Relaxed surfaces of Th2SAs3 (P21/m)

Miller indices refer to the conventional cell with roughly a = 8.1 Å, b = 4.0 Å, c = 8.6 Å, beta = 90.3°. A slab's termination, or an adsorbate's site, needn't be the most stable one. Unless it was free, the lattice is the bulk crystal's, which may come from another functional.

A (001) slab (6 As, 2 S and 4 Th atoms), relaxed in RPBE:
12
Lattice="4.0786 0 0 0 8.1498 0 0 0 21.9673" pbc="T T F"
As 1.02 5.093 7.715
S 1.02 1.018 7.795
Th 3.059 3.067 8.604
Th 3.059 7.119 8.598
As 3.059 1.02 10.989
As 1.02 3.058 10.992
As 3.059 5.092 10.976
As 1.02 7.13 10.978
Th 1.02 1.031 13.369
Th 1.02 5.083 13.363
S 3.059 7.132 14.172
As 3.059 3.057 14.252

A (001) slab with H added as an adsorbate (12 As, 1 H, 4 S and 8 Th atoms), relaxed in RPBE with the first 16 atoms held:
25
Lattice="-8.1572 0 0 -4.0786 -8.1498 0 0 0 21.9673" pbc="T T F"
S -11.216 -7.132 6.545
S -7.138 -7.132 6.545
As -7.138 -3.057 6.465
As -3.059 -3.057 6.465
Th -5.098 -1.031 7.348
Th -1.02 -1.031 7.348
Th -9.177 -5.083 7.354
Th -5.098 -5.083 7.354
As -9.177 -7.13 9.739
As -5.098 -7.13 9.739
As -7.138 -5.092 9.742
As -3.059 -5.092 9.742
As -9.177 -3.058 9.726
As -5.098 -3.058 9.726
As -7.138 -1.02 9.728
As -3.059 -1.02 9.728
Th -11.273 -7.166 12.064
Th -7.081 -7.166 12.065
Th -7.08 -3.023 12.059
Th -3.115 -3.023 12.06
S -5.098 -1.008 12.916
S -1.019 -1.029 12.917
As -9.176 -5.094 12.981
As -5.098 -5.094 13.003
H -9.178 -5.098 14.518

A (001) slab with OH added as an adsorbate (12 As, 1 H, 1 O, 4 S and 8 Th atoms), relaxed in RPBE with the first 16 atoms held:
26
Lattice="-8.1572 0 0 -4.0786 -8.1498 0 0 0 21.9673" pbc="T T F"
S -11.216 -7.132 6.545
S -7.138 -7.132 6.545
As -7.138 -3.057 6.465
As -3.059 -3.057 6.465
Th -5.098 -1.031 7.348
Th -1.02 -1.031 7.348
Th -9.177 -5.083 7.354
Th -5.098 -5.083 7.354
As -9.177 -7.13 9.739
As -5.098 -7.13 9.739
As -7.138 -5.092 9.742
As -3.059 -5.092 9.742
As -9.177 -3.058 9.726
As -5.098 -3.058 9.726
As -7.138 -1.02 9.728
As -3.059 -1.02 9.728
Th -11.215 -7.1 12.134
Th -7.137 -7.127 12.135
Th -7.137 -3.057 12.125
Th -3.058 -3.039 12.514
S -5.203 -0.943 12.91
S -0.912 -0.945 12.909
As -9.107 -5.141 13.011
As -5.167 -5.141 13.011
O -3.059 -2.845 14.593
H -3.052 -2.877 15.558

A (001) slab (12 As, 4 S and 8 Th atoms), relaxed in RPBE with the first 16 atoms held:
24
Lattice="-8.1572 0 0 -4.0786 -8.1498 0 0 0 21.9673" pbc="T T F"
S -11.216 -7.132 6.545
S -7.138 -7.132 6.545
As -7.138 -3.057 6.465
As -3.059 -3.057 6.465
Th -5.098 -1.031 7.348
Th -1.02 -1.031 7.348
Th -9.177 -5.083 7.354
Th -5.098 -5.083 7.354
As -9.177 -7.13 9.739
As -5.098 -7.13 9.739
As -7.138 -5.092 9.742
As -3.059 -5.092 9.742
As -9.177 -3.058 9.726
As -5.098 -3.058 9.726
As -7.138 -1.02 9.728
As -3.059 -1.02 9.728
Th -11.215 -7.119 12.115
Th -7.137 -7.119 12.115
Th -7.137 -3.067 12.109
Th -3.058 -3.068 12.107
S -5.098 -1.017 12.92
S -1.017 -1.018 12.919
As -9.176 -5.093 13
As -5.098 -5.093 13
